Relaxed structures: Cmc21 Si2N2O(110) on P42/mnm MgTa2O6(101)

2 cells of Si2N2O(110) on 1 of MgTa2O6(101), with [001] along [010]; the film is strained by −1.2% and −2.9% in the plane and +0.9% along its normal. The learned potential PET-MAD placed the film on the substrate, for up to three pairs of terminations. DFT then relaxed up to 6 Å on each side of the interface, with the rest of the substrate held and the rest of the film rigid, and the same atoms of each slab alone.

The strained slab of Cmc21 Si2N2O(110) alone (32 N, 16 O and 32 Si atoms), relaxed in r2SCAN+rVV10:
80
Lattice="4.7057 0 0 0 10.3119 0 0 0 30.72" pbc="T T F"
N 0.62 4.696 6.718
N 0.62 9.852 6.718
Si 2.128 4.338 7.113
Si 2.128 9.494 7.113
O 2.735 2.869 7.231
O 2.735 8.025 7.231
N 3.015 0.328 7.935
N 3.015 5.484 7.935
Si 4.698 0.127 8.15
Si 4.698 5.283 8.15
Si 2.317 1.806 8.422
Si 2.317 6.962 8.422
N 0.651 1.645 8.687
N 0.651 6.801 8.687
O 0.239 4.25 9.417
O 0.239 9.406 9.417
N 3.001 2.34 9.899
Si 4.669 2.713 9.853
N 3.001 7.496 9.899
Si 4.669 7.869 9.853
N 0.649 2.457 11.406
N 0.65 7.613 11.406
Si 2.312 2.103 11.458
Si 2.312 7.259 11.458
O 2.626 0.597 11.962
O 2.626 5.753 11.962
N 3.008 3.179 12.598
N 3.008 8.335 12.598
Si 4.669 2.971 12.897
Si 4.669 8.127 12.897
Si 2.317 4.656 13.115
Si 2.317 9.812 13.115
N 0.657 4.447 13.415
N 0.657 9.603 13.415
O 0.272 1.875 14.05
O 0.272 7.031 14.05
N 3.006 0.012 14.607
Si 4.669 0.368 14.557
N 3.006 5.168 14.607
Si 4.669 5.524 14.557
N 0.653 0.157 16.112
N 0.653 5.313 16.112
Si 2.316 4.956 16.162
Si 2.316 10.112 16.162
O 2.626 3.45 16.67
O 2.626 8.606 16.67
N 3.008 0.876 17.306
N 3.008 6.032 17.306
Si 4.669 0.669 17.605
Si 4.669 5.825 17.605
Si 2.317 2.354 17.822
Si 2.317 7.51 17.822
N 0.657 2.145 18.123
N 0.657 7.301 18.123
O 0.272 4.729 18.757
O 0.272 9.885 18.757
N 3.004 2.872 19.31
Si 4.666 3.221 19.261
N 3.004 8.028 19.31
Si 4.666 8.377 19.261
N 0.649 2.984 20.816
N 0.649 8.14 20.816
Si 2.316 2.617 20.861
Si 2.316 7.773 20.861
O 2.606 1.084 21.298
O 2.606 6.24 21.298
N 3 3.689 22.023
N 3 8.845 22.023
Si 4.668 3.527 22.289
Si 4.668 8.683 22.289
Si 2.344 0.049 22.56
Si 2.344 5.205 22.56
N 0.66 5.008 22.764
N 0.66 10.164 22.764
O 0.376 2.46 23.479
O 0.376 7.616 23.479
Si 4.477 0.988 23.595
Si 4.477 6.144 23.595
N 2.967 0.634 23.997
N 2.967 5.79 23.997
